Relaxed crystal structures

Cu2Zn3O4 (P-3m1), relaxed in r2SCAN:
{"group": "P-3m1", "cell": {"a": 2.984, "c": 11.605}, "sites": [["Cu", "2d", "1/3", "2/3", 0.425], ["Zn", "1a", 0, 0, 0], ["Zn", "2d", "1/3", "2/3", 0.7855], ["O", "2c", 0, 0, 0.3194], ["O", "2d", "1/3", "2/3", 0.107]]}

Cu2Zn3O4 (I-42m), relaxed in r2SCAN:
{"group": "I-42m", "cell": {"a": 4.627, "c": 10.207}, "sites": [["Cu", "4e", 0, 0, 0.1153], ["Zn", "2b", 0, 0, 0.5], ["Zn", "4d", 0, 0.5, 0.25], ["O", "8i", 0.2798, 0.2798, 0.1359]]}

Cu2Zn3O4 (P-3m1), relaxed in r2SCAN:
{"group": "P-3m1", "cell": {"a": 6.358, "c": 25.327}, "sites": [["Cu", "1a", 0, 0, 0], ["Cu", "3e", 0.5, 0, 0], ["O", "2c", 0, 0, 0.0726], ["O", "6i", 0.5023, 0.4977, 0.0728], ["Zn", "2d", "1/3", "2/3", 0.0949], ["Zn", "6i", 0.8347, 0.1653, 0.0993], ["O", "2d", "1/3", "2/3", 0.1723], ["O", "6i", 0.8369, 0.1631, 0.1772], ["Zn", "2c", 0, 0, 0.2092], ["Zn", "6i", 0.4978, 0.5022, 0.2008], ["O", "2c", 0, 0, 0.2912], ["O", "6i", 0.4951, 0.5049, 0.2774], ["Zn", "2d", "1/3", "2/3", 0.3074], ["Zn", "6i", 0.8228, 0.1772, 0.3087], ["O", "2d", "1/3", "2/3", 0.3871], ["O", "2d", "2/3", "1/3", 0.3526], ["Cu", "6i", 0.1689, 0.8311, 0.41], ["Cu", "2d", "2/3", "1/3", 0.4225], ["O", "2c", 0, 0, 0.4261], ["O", "2d", "2/3", "1/3", 0.4945], ["Cu", "1b", 0, 0, 0.5], ["Cu", "3f", 0.5, 0, 0.5]]}

Cu2Zn3O4 (Pca21), relaxed in r2SCAN:
{"group": "Pca2_1", "cell": {"a": 5.633, "b": 28.823, "c": 5.304}, "sites": [["Zn", "4a", 0.4153, 0.0276, -0.0002], ["O", "4a", 0.4152, 0.0278, 0.3742], ["Zn", "4a", 0.915, 0.0832, -0.0002], ["O", "4a", 0.9155, 0.0831, 0.3742], ["Zn", "4a", 0.4139, 0.1383, 0], ["O", "4a", 0.4167, 0.1389, 0.3744], ["Zn", "4a", 0.9114, 0.1942, -0.0007], ["O", "4a", 0.919, 0.1939, 0.3735], ["Zn", "4a", 0.406, 0.2488, -0.0012], ["O", "4a", 0.4253, 0.2504, 0.3716], ["Zn", "4a", 0.8954, 0.3059, -0.0086], ["O", "4a", 0.9266, 0.3035, 0.3628], ["O", "4a", 0.01, 0.3699, 0.9102], ["Cu", "4a", 0.3225, 0.3461, 0.8996], ["Cu", "4a", -0.0028, 0.4162, 0.1513], ["Cu", "4a", -0.006, 0.4146, 0.6619], ["O", "4a", -0.0107, 0.4589, 0.4105], ["Cu", "4a", 0.2405, 0.4997, 0.4115]]}

Cu2Zn3O4 (Pc), relaxed in r2SCAN:
{"group": "Pn", "cell": {"a": 3.265, "b": 57.741, "c": 4.543, "beta": 89.96}, "sites": [["Zn", "2a", 0.4984, 0.0139, 0.4944], ["O", "2a", -0.0018, 0.0139, 0.7401], ["Zn", "2a", -0.0016, 0.0416, -0.0056], ["O", "2a", 0.4982, 0.0417, 0.2402], ["Zn", "2a", 0.4984, 0.0694, 0.4946], ["O", "2a", -0.0018, 0.0694, 0.7403], ["Zn", "2a", -0.0016, 0.0972, -0.0052], ["O", "2a", 0.4982, 0.0972, 0.2406], ["Zn", "2a", 0.4984, 0.1249, 0.4952], ["O", "2a", -0.0018, 0.125, 0.7409], ["Zn", "2a", -0.0016, 0.1527, -0.0044], ["O", "2a", 0.4982, 0.1527, 0.2413], ["Zn", "2a", 0.4983, 0.1804, 0.4963], ["O", "2a", -0.0019, 0.1806, 0.742], ["Zn", "2a", -0.0016, 0.2082, -0.0033], ["O", "2a", 0.4982, 0.2082, 0.2424], ["Zn", "2a", 0.4985, 0.2358, 0.4981], ["O", "2a", -0.0017, 0.2362, 0.7437], ["Zn", "2a", -0.0014, 0.2639, -0.0019], ["O", "2a", 0.4984, 0.2636, 0.2434], ["Zn", "2a", 0.5, 0.2909, 0.5], ["O", "2a", -0.0019, 0.292, 0.7449], ["Zn", "2a", -0.0043, 0.3204, -0.0093], ["O", "2a", 0.5035, 0.3179, 0.2302], ["Cu", "2a", 0.3679, 0.34, 0.5089], ["O", "2a", 1.1101, 0.3525, 0.8381], ["Cu", "2a", 0.3597, 0.3737, 0.0871], ["Cu", "2a", 0.8648, 0.3749, 0.6001], ["O", "2a", 0.6137, 0.395, 0.3348], ["Cu", "2a", 0.8621, 0.4158, 0.081], ["Cu", "2a", 0.3616, 0.4161, 0.5819], ["O", "2a", 0.1096, 0.437, 0.8323], ["Cu", "2a", 0.3599, 0.458, 0.0825], ["Cu", "2a", 0.8598, 0.458, 0.5826], ["O", "2a", 0.6098, 0.479, 0.332], ["Cu", "2a", 0.8598, 0.5, 0.0817]]}

Cu2Zn3O4 (P1), relaxed in r2SCAN:
{"group": "P1", "cell": {"a": 4.519, "b": 4.489, "c": 43.665, "alpha": 87.7, "beta": 89.57, "gamma": 90.3}, "sites": [["O", "1a", 0.01, 0.99, 0], ["O", "1a", 0.4554, 0.5368, -0.0017], ["Zn", "1a", 0.232, 0.2499, 0.0268], ["Zn", "1a", 0.7275, 0.7544, 0.0262], ["O", "1a", 0.4808, -0.0077, 0.0531], ["O", "1a", -0.0248, 0.4914, 0.0527], ["Zn", "1a", 0.7273, 0.2319, 0.0801], ["Zn", "1a", 0.2247, 0.7307, 0.0796], ["O", "1a", -0.025, -0.0296, 0.106], ["O", "1a", 0.4731, 0.4718, 0.1059], ["Zn", "1a", 0.2223, 0.2106, 0.1329], ["Zn", "1a", 0.7218, 0.7106, 0.1329], ["O", "1a", 0.4703, -0.0496, 0.159], ["O", "1a", -0.0301, 0.4503, 0.159], ["Zn", "1a", 0.7182, 0.1899, 0.1859], ["Zn", "1a", 0.218, 0.6898, 0.1859], ["O", "1a", -0.0338, -0.0704, 0.2121], ["O", "1a", 0.4661, 0.4297, 0.2121], ["Zn", "1a", 0.2142, 0.1691, 0.2389], ["Zn", "1a", 0.7142, 0.6691, 0.2389], ["O", "1a", 0.4623, -0.0911, 0.2651], ["O", "1a", -0.0378, 0.4088, 0.2651], ["Zn", "1a", 0.7103, 0.1484, 0.2919], ["Zn", "1a", 0.2103, 0.6483, 0.2919], ["O", "1a", -0.0417, -0.1119, 0.3182], ["O", "1a", 0.4583, 0.3881, 0.3182], ["Zn", "1a", 0.2064, 0.1276, 0.345], ["Zn", "1a", 0.7063, 0.6276, 0.345], ["O", "1a", 0.4544, -0.1326, 0.3712], ["O", "1a", -0.0456, 0.3673, 0.3712], ["Zn", "1a", 0.7025, 0.107, 0.398], ["Zn", "1a", 0.2024, 0.6068, 0.398], ["O", "1a", -0.0495, -0.1534, 0.4243], ["O", "1a", 0.4505, 0.3466, 0.4243], ["Zn", "1a", 0.1989, 0.0856, 0.451], ["Zn", "1a", 0.6981, 0.5866, 0.451], ["O", "1a", 0.4468, -0.1739, 0.4774], ["O", "1a", -0.0537, 0.3256, 0.4772], ["Zn", "1a", 0.6951, 0.0667, 0.5041], ["Zn", "1a", 0.1939, 0.564, 0.504], ["O", "1a", -0.0568, -0.1955, 0.5303], ["O", "1a", 0.4421, 0.3056, 0.5304], ["Zn", "1a", 0.1962, 0.0365, 0.5571], ["Zn", "1a", 0.6838, 0.5527, 0.5571], ["O", "1a", 0.4391, -0.2159, 0.5847], ["O", "1a", -0.0699, 0.2792, 0.5818], ["Zn", "1a", 0.6819, 0.0312, 0.6087], ["Cu", "1a", 0.2008, 0.4397, 0.6095], ["O", "1a", 0.5213, 0.3263, 0.6365], ["Cu", "1a", 0.7651, 0.5916, 0.6546], ["Cu", "1a", 0.2453, 0.104, 0.6587], ["O", "1a", -0.0167, 0.8423, 0.6781], ["Cu", "1a", 0.2362, 0.5905, 0.7], ["Cu", "1a", 0.7362, 0.086, 0.7002], ["O", "1a", 0.4926, 0.3392, 0.7214], ["Cu", "1a", 0.7403, 0.5805, 0.7434], ["Cu", "1a", 0.2414, 0.0803, 0.7433], ["O", "1a", -0.0099, 0.8216, 0.7651], ["Cu", "1a", 0.2379, 0.5633, 0.7869], ["Cu", "1a", 0.7393, 0.0629, 0.7869], ["O", "1a", 0.4868, 0.3044, 0.8083], ["Cu", "1a", 0.7348, 0.5449, 0.8303], ["Cu", "1a", 0.2365, 0.0453, 0.8303], ["O", "1a", -0.0155, 0.7864, 0.8519], ["Cu", "1a", 0.2348, 0.5301, 0.874], ["Cu", "1a", 0.7328, 0.0296, 0.8736], ["O", "1a", 0.4833, 0.2706, 0.8956], ["Cu", "1a", 0.7373, 0.5099, 0.9166], ["Cu", "1a", 0.214, 0.0161, 0.9148], ["O", "1a", -0.0417, 0.7756, 0.9367], ["Zn", "1a", 0.1868, 0.7156, 0.9708], ["Cu", "1a", 0.7376, 0.2675, 0.9879]]}

Cu2Zn3O4 (Pmc21), relaxed in r2SCAN:
{"group": "Pmc2_1", "cell": {"a": 6.563, "b": 6.094, "c": 5.391}, "sites": [["Cu", "2a", 0, 0.0095, 0], ["Cu", "2a", 0, 0.3406, 0.2569], ["Zn", "2b", 0.5, 0.164, 0.1611], ["Zn", "4c", 0.277, 0.3345, 0.664], ["O", "2a", 0, 0.2071, 0.7431], ["O", "2b", 0.5, 0.1447, 0.7896], ["O", "4c", 0.2843, 0.3622, 0.2938]]}

Cu2Zn3O4 (Cc), relaxed in r2SCAN:
{"group": "Cc", "cell": {"a": 3.261, "b": 102.563, "c": 5.091, "beta": 89.85}, "sites": [["Zn", "4a", -0.0513, 0.0092, -0.0035], ["O", "4a", -0.0508, 0.0092, 0.3848], ["Zn", "4a", 0.4488, 0.0184, 0.4965], ["O", "4a", 0.4492, 0.0183, 0.8848], ["Zn", "4a", 0.4487, 0.0367, -0.0034], ["O", "4a", 0.4494, 0.0367, 0.3849], ["Zn", "4a", -0.0511, 0.0459, 0.4966], ["O", "4a", -0.0509, 0.0459, 0.8849], ["Zn", "4a", -0.0515, 0.0642, -0.0031], ["O", "4a", -0.0502, 0.0643, 0.3852], ["Zn", "4a", 0.4494, 0.0735, 0.4969], ["O", "4a", 0.4489, 0.0734, 0.8851], ["Zn", "4a", 0.4475, 0.0917, -0.0025], ["O", "4a", 0.4514, 0.0919, 0.3857], ["Zn", "4a", -0.0489, 0.1011, 0.4972], ["O", "4a", -0.0522, 0.1009, 0.8854], ["Zn", "4a", -0.0567, 0.1191, -0.0013], ["O", "4a", -0.042, 0.1195, 0.3865], ["Zn", "4a", 0.4583, 0.1289, 0.496], ["O", "4a", 0.4431, 0.1283, 0.8853], ["Zn", "4a", 0.4217, 0.1463, -0.002], ["O", "4a", 0.4851, 0.1472, 0.3877], ["Zn", "4a", 0, 0.1577, 0.5], ["O", "4a", -0.0725, 0.1561, 0.88], ["Cu", "4a", 0.6828, 0.1691, 0.0972], ["O", "4a", 0.3791, 0.1747, 0.4041], ["Cu", "4a", 0.6318, 0.1854, 0.6534], ["Cu", "4a", 0.1643, 0.1873, 0.1705], ["O", "4a", 0.9079, 0.1965, 0.8911], ["Cu", "4a", 0.1505, 0.207, 0.633], ["Cu", "4a", 0.6562, 0.2076, 0.1331], ["O", "4a", 0.4008, 0.218, 0.3869], ["Cu", "4a", 0.652, 0.2285, 0.6385], ["Cu", "4a", 0.153, 0.2288, 0.1382], ["O", "4a", 0.9027, 0.2393, 0.8862], ["Cu", "4a", 0.1527, 0.2499, 0.6349]]}

Cu2Zn3O4 (P1), relaxed in r2SCAN:
{"group": "P1", "cell": {"a": 3.294, "b": 5.342, "c": 12.543, "alpha": 86.58, "beta": 94.35, "gamma": 91.17}, "sites": [["Cu", "1a", 0, 0, 0], ["Cu", "1a", 0.5305, 0.5158, 0.0131], ["O", "1a", 0.056, 0.9831, 0.1501], ["O", "1a", 0.5456, 0.5004, 0.1585], ["Zn", "1a", 0.0506, 0.326, 0.1954], ["Zn", "1a", 0.5693, 0.8349, 0.2128], ["O", "1a", 0.0791, 0.3121, 0.3512], ["O", "1a", 0.6277, 0.8056, 0.3737], ["Zn", "1a", 0.1467, 0.9761, 0.4243], ["Zn", "1a", 0.6056, 0.4425, 0.4113], ["O", "1a", 0.5052, 0.1729, 0.5364], ["Cu", "1a", 0.7913, 0.9179, 0.612], ["Cu", "1a", 0.2935, 0.4182, 0.612], ["O", "1a", 0.0803, 0.6639, 0.6874], ["Zn", "1a", 0.4312, 0.8607, 0.8014], ["Zn", "1a", 0.9816, 0.39, 0.8102], ["O", "1a", 0.5078, 0.5205, 0.869], ["O", "1a", 0.9493, 0.0304, 0.8487]]}
